Relaxed structures: Pmc21 InGaN2(100) [wurtzite (11-20)] on P4/nmm LaSF(101)

2 cells of InGaN2(100) on 2 of LaSF(101), with [011] along [10-1]; the film is strained by +4.5% and −2.7% in the plane and −0.1% along its normal. The learned potential PET-MAD placed the film on the substrate, for up to three pairs of terminations. DFT then relaxed up to 6 Å on each side of the interface, with the rest of the substrate held and the rest of the film rigid, and the same atoms of each slab alone.

The interface (24 F, 28 Ga, 28 In, 24 La, 56 N and 24 S atoms), relaxed in r2SCAN+rVV10:
184
Lattice="0 8.023 0 -8.0772 0 0 0 0 57.6" pbc="T T F"
S -6.052 1.739 7.244
S -2.013 1.739 7.244
F -6.063 5.128 7.703
F -2.025 5.128 7.703
La -8.074 3.432 8.374
La -4.035 3.432 8.374
La -6.06 7.359 8.72
La -2.021 7.359 8.72
F -4.043 6.023 9.286
F -0.004 6.023 9.286
S -4.039 0.999 10.025
S -0.001 0.999 10.025
S -6.057 3.841 10.631
S -2.018 3.841 10.631
F -6.057 6.922 11.198
F -2.019 6.922 11.198
La -4.039 5.497 11.976
La 0 5.497 11.976
La -6.058 1.307 12.151
La -2.019 1.307 12.151
F -4.039 7.914 12.947
F 0 7.914 12.947
S -4.039 2.993 13.477
S 0 2.993 13.477
S -6.058 5.829 14.162
S -2.019 5.829 14.162
F -6.058 0.908 14.692
F -2.019 0.908 14.692
La -4.039 7.556 15.493
La 0 7.556 15.493
La -6.058 3.299 15.636
La -2.019 3.299 15.636
F -4.039 1.924 16.437
F 0 1.924 16.437
S -4.039 5.026 16.967
S 0 5.026 16.967
S -6.058 7.862 17.652
S -2.019 7.862 17.652
F -6.058 2.941 18.182
F -2.019 2.941 18.182
La -4.039 1.566 18.983
La 0 1.566 18.983
La -6.058 5.332 19.126
La -2.019 5.332 19.126
F -4.039 3.957 19.927
F 0 3.957 19.927
S -4.039 7.059 20.456
S 0 7.059 20.456
S -6.058 1.872 21.142
S -2.019 1.872 21.142
F -6.058 4.974 21.671
F -2.019 4.974 21.671
La -4.04 3.6 22.485
La -0.005 3.563 22.47
La -6.029 7.374 22.634
La -2.039 7.362 22.613
F -8.065 5.989 23.378
F -4.039 6.012 23.444
S -8.07 0.976 24.017
S -4.048 1.03 24.003
S -2.035 3.943 24.53
S -6.055 3.928 24.617
F -2.033 6.943 25.406
F -5.973 6.953 25.36
La -8.03 5.689 25.809
La -4.008 5.581 26.06
La -2.027 1.347 26.166
La -6.109 1.454 26.262
S -0.34 3.357 27.1
F -7.863 7.731 27.093
S -3.963 2.988 27.185
F -4.13 7.877 27.166
N -2.706 5.74 28.538
N -5.837 4.999 28.615
N -1.791 0.855 28.659
N -6.579 1.649 28.729
Ga -7.092 3.546 28.898
Ga -3.117 7.544 28.949
Ga -8.038 0.461 29.002
Ga -4.039 4.388 28.977
In -1.288 5.601 30.234
In -1.881 2.277 30.291
In -5.941 6.281 30.312
In -5.245 1.629 30.369
N -0.239 3.743 30.427
N -7.863 7.22 30.424
N -4.296 7.747 30.444
N -3.773 3.246 30.5
N -1.766 0.939 32.014
N -6.628 1.733 32.037
N -5.803 4.944 32.025
N -2.562 5.752 32.006
Ga -8.004 0.292 32.079
Ga -7.263 3.583 32.076
Ga -3.949 4.331 32.105
Ga -3.205 7.589 32.08
In -5.292 1.646 33.715
In -1.866 2.242 33.716
N -3.772 3.244 33.716
N -0.251 3.754 33.715
In -1.253 5.657 33.715
In -5.904 6.254 33.716
N -7.81 7.256 33.716
N -4.289 7.766 33.715
Ga -7.983 0.283 35.385
N -1.757 0.905 35.385
N -6.634 1.74 35.384
Ga -7.272 3.578 35.384
Ga -3.945 4.295 35.385
N -5.796 4.917 35.385
N -2.595 5.752 35.384
Ga -3.233 7.59 35.384
In -5.292 1.646 37.052
In -1.866 2.242 37.054
N -3.772 3.244 37.053
N -0.251 3.754 37.052
In -1.253 5.657 37.052
In -5.904 6.254 37.054
N -7.81 7.256 37.053
N -4.289 7.766 37.052
Ga -7.983 0.283 38.722
N -1.757 0.905 38.723
N -6.634 1.74 38.721
Ga -7.272 3.578 38.722
Ga -3.945 4.295 38.722
N -5.796 4.917 38.723
N -2.595 5.752 38.721
Ga -3.233 7.59 38.722
In -5.292 1.646 40.39
In -1.866 2.242 40.392
N -3.772 3.244 40.391
N -0.251 3.754 40.39
In -1.253 5.657 40.39
In -5.904 6.254 40.392
N -7.81 7.256 40.391
N -4.289 7.766 40.39
Ga -7.983 0.283 42.06
N -1.757 0.905 42.061
N -6.634 1.74 42.059
Ga -7.272 3.578 42.059
Ga -3.945 4.295 42.06
N -5.796 4.917 42.061
N -2.595 5.752 42.059
Ga -3.233 7.59 42.059
In -5.292 1.646 43.728
In -1.866 2.242 43.73
N -3.772 3.244 43.729
N -0.251 3.754 43.728
In -1.253 5.657 43.728
In -5.904 6.254 43.73
N -7.81 7.256 43.729
N -4.289 7.766 43.728
Ga -7.983 0.283 45.398
N -1.757 0.905 45.398
N -6.634 1.74 45.397
Ga -7.272 3.578 45.397
Ga -3.945 4.295 45.398
N -5.796 4.917 45.398
N -2.595 5.752 45.397
Ga -3.233 7.59 45.397
In -5.29 1.645 47.052
In -1.861 2.244 47.055
N -3.771 3.249 47.056
N -0.241 3.752 47.055
In -1.252 5.656 47.052
In -5.899 6.256 47.055
N -7.809 7.261 47.056
N -4.28 7.764 47.055
Ga -7.99 0.277 48.755
N -1.759 0.901 48.767
N -6.636 1.737 48.766
Ga -7.274 3.574 48.752
Ga -3.952 4.288 48.755
N -5.798 4.913 48.767
N -2.598 5.749 48.766
Ga -3.235 7.585 48.752
In -5.095 1.64 50.245
In -1.866 2.438 50.249
In -1.057 5.652 50.245
In -5.904 6.45 50.249
N -3.787 3.233 50.363
N -0.261 3.732 50.356
N -7.826 7.244 50.363
N -4.299 7.743 50.356

The strained slab of Pmc21 InGaN2(100) [wurtzite (11-20)] alone (28 Ga, 28 In and 56 N atoms), relaxed in r2SCAN+rVV10:
112
Lattice="0 8.023 0 -8.0772 0 0 0 0 35.84" pbc="T T F"
N -1.791 0.836 7.09
N -6.689 1.683 7.088
N -5.829 4.848 7.09
N -2.651 5.694 7.088
Ga -8.069 0.493 7.393
Ga -7.034 3.48 7.392
Ga -4.03 4.505 7.393
Ga -2.995 7.491 7.392
In -5.282 1.585 8.701
In -1.898 2.239 8.703
In -1.243 5.597 8.701
In -5.937 6.25 8.703
N -3.79 3.201 8.808
N -0.265 3.715 8.806
N -7.829 7.213 8.808
N -4.303 7.727 8.806
N -1.764 0.902 10.427
N -6.618 1.712 10.428
N -5.803 4.913 10.427
N -2.579 5.724 10.428
Ga -7.992 0.276 10.472
Ga -7.256 3.553 10.472
Ga -3.954 4.287 10.472
Ga -3.217 7.565 10.472
In -5.291 1.624 12.107
In -1.865 2.22 12.108
N -3.772 3.222 12.108
N -0.25 3.732 12.107
In -1.253 5.635 12.107
In -5.904 6.231 12.108
N -7.81 7.234 12.108
N -4.289 7.744 12.107
Ga -7.983 0.261 13.777
N -1.757 0.883 13.777
N -6.633 1.718 13.776
Ga -7.271 3.556 13.776
Ga -3.944 4.273 13.777
N -5.795 4.894 13.777
N -2.595 5.729 13.776
Ga -3.233 7.567 13.776
In -5.291 1.624 15.444
In -1.865 2.22 15.446
N -3.772 3.222 15.445
N -0.25 3.732 15.444
In -1.253 5.635 15.444
In -5.904 6.231 15.446
N -7.81 7.234 15.445
N -4.289 7.744 15.444
Ga -7.983 0.261 17.114
N -1.757 0.883 17.115
N -6.633 1.718 17.113
Ga -7.271 3.556 17.114
Ga -3.944 4.273 17.114
N -5.795 4.894 17.115
N -2.595 5.729 17.113
Ga -3.233 7.567 17.114
In -5.291 1.624 18.782
In -1.865 2.22 18.784
N -3.772 3.222 18.783
N -0.25 3.732 18.782
In -1.253 5.635 18.782
In -5.904 6.231 18.784
N -7.81 7.234 18.783
N -4.289 7.744 18.782
Ga -7.983 0.261 20.452
N -1.757 0.883 20.453
N -6.633 1.718 20.451
Ga -7.271 3.556 20.451
Ga -3.944 4.273 20.452
N -5.795 4.894 20.453
N -2.595 5.729 20.451
Ga -3.233 7.567 20.451
In -5.291 1.624 22.12
In -1.865 2.22 22.122
N -3.772 3.222 22.121
N -0.25 3.732 22.12
In -1.253 5.635 22.12
In -5.904 6.231 22.122
N -7.81 7.234 22.121
N -4.289 7.744 22.12
Ga -7.983 0.261 23.79
N -1.757 0.883 23.79
N -6.633 1.718 23.789
Ga -7.271 3.556 23.789
Ga -3.944 4.273 23.79
N -5.795 4.894 23.79
N -2.595 5.729 23.789
Ga -3.233 7.567 23.789
In -5.29 1.622 25.444
In -1.86 2.222 25.447
N -3.77 3.227 25.448
N -0.241 3.73 25.447
In -1.252 5.634 25.444
In -5.899 6.234 25.447
N -7.809 7.239 25.448
N -4.279 7.742 25.447
Ga -7.99 0.254 27.147
Ga -7.273 3.551 27.144
Ga -3.951 4.266 27.147
Ga -3.235 7.563 27.144
N -1.759 0.879 27.159
N -6.636 1.715 27.158
N -5.797 4.891 27.159
N -2.597 5.726 27.158
In -5.095 1.618 28.637
In -1.865 2.416 28.641
In -1.056 5.629 28.637
In -5.904 6.428 28.641
N -0.26 3.709 28.748
N -4.299 7.721 28.748
N -3.787 3.211 28.755
N -7.825 7.222 28.755

The interface (24 F, 28 Ga, 28 In, 24 La, 56 N and 24 S atoms), relaxed in r2SCAN+rVV10:
184
Lattice="0 8.023 0 -8.0772 0 0 0 0 57.6" pbc="T T F"
S -6.052 1.739 7.067
S -2.013 1.739 7.067
F -6.063 5.128 7.526
F -2.025 5.128 7.526
La -8.074 3.432 8.197
La -4.035 3.432 8.197
La -6.06 7.359 8.543
La -2.021 7.359 8.543
F -4.043 6.023 9.109
F -0.004 6.023 9.109
S -4.039 0.999 9.848
S -0.001 0.999 9.848
S -6.057 3.841 10.454
S -2.018 3.841 10.454
F -6.057 6.922 11.021
F -2.019 6.922 11.021
La -4.039 5.497 11.799
La 0 5.497 11.799
La -6.058 1.307 11.974
La -2.019 1.307 11.974
F -4.039 7.914 12.771
F 0 7.914 12.771
S -4.039 2.993 13.301
S 0 2.993 13.301
S -6.058 5.829 13.985
S -2.019 5.829 13.985
F -6.058 0.908 14.515
F -2.019 0.908 14.515
La -4.039 7.556 15.316
La 0 7.556 15.316
La -6.058 3.299 15.459
La -2.019 3.299 15.459
F -4.039 1.924 16.26
F 0 1.924 16.26
S -4.039 5.026 16.79
S 0 5.026 16.79
S -6.058 7.862 17.475
S -2.019 7.862 17.475
F -6.058 2.941 18.005
F -2.019 2.941 18.005
La -4.039 1.566 18.806
La 0 1.566 18.806
La -6.058 5.332 18.949
La -2.019 5.332 18.949
F -4.039 3.957 19.75
F 0 3.957 19.75
S -4.039 7.059 20.28
S 0 7.059 20.28
S -6.058 1.872 20.965
S -2.019 1.872 20.965
F -6.058 4.974 21.495
F -2.019 4.974 21.495
La -4.04 3.573 22.295
La -0.002 3.565 22.293
La -2.027 7.382 22.445
La -6.052 7.387 22.455
F -8.075 5.987 23.226
F -4.045 5.991 23.253
S -8.075 0.984 23.851
S -4.042 0.996 23.852
S -6.057 3.904 24.41
S -2.029 3.915 24.368
F -6.035 6.915 25.211
F -2.037 6.914 25.232
La -4.052 5.581 25.72
La -0.012 5.631 25.663
La -2.003 1.331 26.117
La -6.055 1.382 26.157
F -7.983 7.776 26.832
S -3.998 3.063 26.883
S -0.134 3.203 26.855
F -4.046 7.792 26.902
N -1.799 1.083 28.778
N -6.247 1.527 28.828
N -2.218 5.645 28.776
N -5.718 5.193 28.851
In -7.937 0.284 29.034
In -7.045 3.546 28.961
In -3.805 4.248 29.003
In -3.158 7.504 28.996
Ga -1.914 2.146 30.446
Ga -1.191 5.432 30.436
Ga -5.223 1.421 30.482
N -3.754 2.76 30.518
N -0.538 3.591 30.453
Ga -5.945 6.165 30.488
N -7.804 6.776 30.481
N -4.598 7.615 30.525
In -7.897 0.09 32.187
N -1.726 1.093 32.153
N -6.289 1.599 32.168
In -7.305 3.503 32.165
In -3.865 4.108 32.188
N -5.782 5.099 32.176
N -2.237 5.6 32.155
In -3.236 7.511 32.189
Ga -5.239 1.415 33.831
Ga -1.912 2.132 33.832
N -3.763 2.754 33.832
N -0.562 3.589 33.83
Ga -1.2 5.427 33.831
Ga -5.95 6.144 33.832
N -7.801 6.765 33.832
N -4.601 7.6 33.83
In -7.91 0.079 35.501
N -1.739 1.081 35.5
N -6.295 1.591 35.499
In -7.297 3.494 35.499
In -3.871 4.091 35.501
N -5.777 5.093 35.5
N -2.256 5.603 35.499
In -3.259 7.506 35.499
Ga -5.239 1.415 37.169
Ga -1.912 2.132 37.169
N -3.763 2.754 37.17
N -0.562 3.589 37.168
Ga -1.2 5.427 37.169
Ga -5.95 6.144 37.169
N -7.801 6.765 37.17
N -4.601 7.6 37.168
In -7.91 0.079 38.839
N -1.739 1.081 38.838
N -6.295 1.591 38.837
In -7.297 3.494 38.837
In -3.871 4.091 38.839
N -5.777 5.093 38.838
N -2.256 5.603 38.837
In -3.259 7.506 38.837
Ga -5.239 1.415 40.506
Ga -1.912 2.132 40.507
N -3.763 2.754 40.507
N -0.562 3.589 40.506
Ga -1.2 5.427 40.506
Ga -5.95 6.144 40.507
N -7.801 6.765 40.507
N -4.601 7.6 40.506
In -7.91 0.079 42.176
N -1.739 1.081 42.176
N -6.295 1.591 42.175
In -7.297 3.494 42.175
In -3.871 4.091 42.176
N -5.777 5.093 42.176
N -2.256 5.603 42.175
In -3.259 7.506 42.175
Ga -5.239 1.415 43.844
Ga -1.912 2.132 43.845
N -3.763 2.754 43.845
N -0.562 3.589 43.844
Ga -1.2 5.427 43.844
Ga -5.95 6.144 43.845
N -7.801 6.765 43.845
N -4.601 7.6 43.844
In -7.91 0.079 45.514
N -1.739 1.081 45.513
N -6.295 1.591 45.512
In -7.297 3.494 45.512
In -3.871 4.091 45.514
N -5.777 5.093 45.513
N -2.256 5.603 45.512
In -3.259 7.506 45.512
Ga -5.224 1.411 47.146
Ga -1.922 2.143 47.148
Ga -1.185 5.422 47.146
Ga -5.961 6.154 47.148
N -3.772 2.772 47.195
N -0.548 3.58 47.193
N -7.811 6.784 47.195
N -4.587 7.592 47.193
N -1.76 1.06 48.815
N -6.306 1.569 48.818
N -5.799 5.072 48.815
N -2.267 5.581 48.818
In -7.95 0.09 48.921
In -7.294 3.445 48.92
In -3.912 4.102 48.921
In -3.255 7.457 48.92
Ga -5.01 1.325 50.233
Ga -2.01 2.349 50.232
Ga -0.972 5.336 50.233
Ga -6.048 6.361 50.232
N -3.809 2.697 50.535
N -0.628 3.538 50.536
N -7.848 6.708 50.535
N -4.666 7.55 50.536

The strained slab of Pmc21 InGaN2(100) [wurtzite (11-20)] alone (28 Ga, 28 In and 56 N atoms), relaxed in r2SCAN+rVV10:
112
Lattice="0 8.023 0 -8.0772 0 0 0 0 35.84" pbc="T T F"
N -1.744 1.059 7.095
N -6.31 1.575 7.097
N -5.783 5.071 7.095
N -2.272 5.587 7.097
In -7.9 0.253 7.18
In -7.12 3.494 7.18
In -3.862 4.265 7.18
In -3.081 7.506 7.18
Ga -5.247 1.409 8.699
Ga -1.917 2.115 8.7
N -3.764 2.739 8.678
N -0.572 3.582 8.677
Ga -1.209 5.42 8.699
Ga -5.955 6.127 8.7
N -7.803 6.75 8.678
N -4.61 7.593 8.677
In -7.905 0.073 10.385
N -1.739 1.075 10.4
N -6.291 1.582 10.399
In -7.301 3.488 10.385
In -3.866 4.084 10.385
N -5.778 5.086 10.4
N -2.253 5.594 10.399
In -3.262 7.5 10.385
Ga -5.24 1.409 12.049
Ga -1.913 2.125 12.049
N -3.764 2.747 12.05
N -0.563 3.582 12.048
Ga -1.201 5.42 12.049
Ga -5.951 6.137 12.049
N -7.802 6.759 12.05
N -4.602 7.593 12.048
In -7.911 0.073 13.719
N -1.74 1.075 13.718
N -6.296 1.585 13.717
In -7.298 3.488 13.717
In -3.872 4.084 13.719
N -5.778 5.086 13.718
N -2.257 5.596 13.717
In -3.26 7.499 13.717
Ga -5.24 1.409 15.386
Ga -1.913 2.125 15.387
N -3.764 2.747 15.388
N -0.563 3.582 15.386
Ga -1.201 5.42 15.386
Ga -5.951 6.137 15.387
N -7.802 6.759 15.388
N -4.602 7.593 15.386
In -7.911 0.073 17.056
N -1.74 1.075 17.056
N -6.296 1.585 17.055
In -7.298 3.488 17.055
In -3.872 4.084 17.056
N -5.778 5.086 17.056
N -2.257 5.596 17.055
In -3.26 7.499 17.055
Ga -5.24 1.409 18.724
Ga -1.913 2.125 18.725
N -3.764 2.747 18.725
N -0.563 3.582 18.724
Ga -1.201 5.42 18.724
Ga -5.951 6.137 18.725
N -7.802 6.759 18.725
N -4.602 7.593 18.724
In -7.911 0.073 20.394
N -1.74 1.075 20.393
N -6.296 1.585 20.392
In -7.298 3.488 20.392
In -3.872 4.084 20.394
N -5.778 5.086 20.393
N -2.257 5.596 20.392
In -3.26 7.499 20.392
Ga -5.24 1.409 22.062
Ga -1.913 2.125 22.062
N -3.764 2.747 22.063
N -0.563 3.582 22.061
Ga -1.201 5.42 22.062
Ga -5.951 6.137 22.062
N -7.802 6.759 22.063
N -4.602 7.593 22.061
In -7.911 0.073 23.732
N -1.74 1.075 23.731
N -6.296 1.585 23.73
In -7.298 3.488 23.73
In -3.872 4.084 23.732
N -5.778 5.086 23.731
N -2.257 5.596 23.73
In -3.26 7.499 23.73
Ga -5.225 1.404 25.364
Ga -1.923 2.136 25.366
N -3.773 2.765 25.413
N -0.549 3.574 25.411
Ga -1.186 5.415 25.364
Ga -5.962 6.148 25.366
N -7.812 6.777 25.413
N -4.588 7.585 25.411
N -1.761 1.054 27.033
N -6.306 1.563 27.036
N -5.8 5.065 27.033
N -2.268 5.574 27.036
In -7.951 0.084 27.139
In -7.295 3.439 27.138
In -3.913 4.095 27.139
In -3.256 7.45 27.138
Ga -5.011 1.318 28.451
Ga -2.011 2.343 28.45
Ga -0.973 5.329 28.451
Ga -6.049 6.354 28.45
N -3.81 2.69 28.753
N -0.629 3.531 28.753
N -7.849 6.702 28.753
N -4.667 7.543 28.753
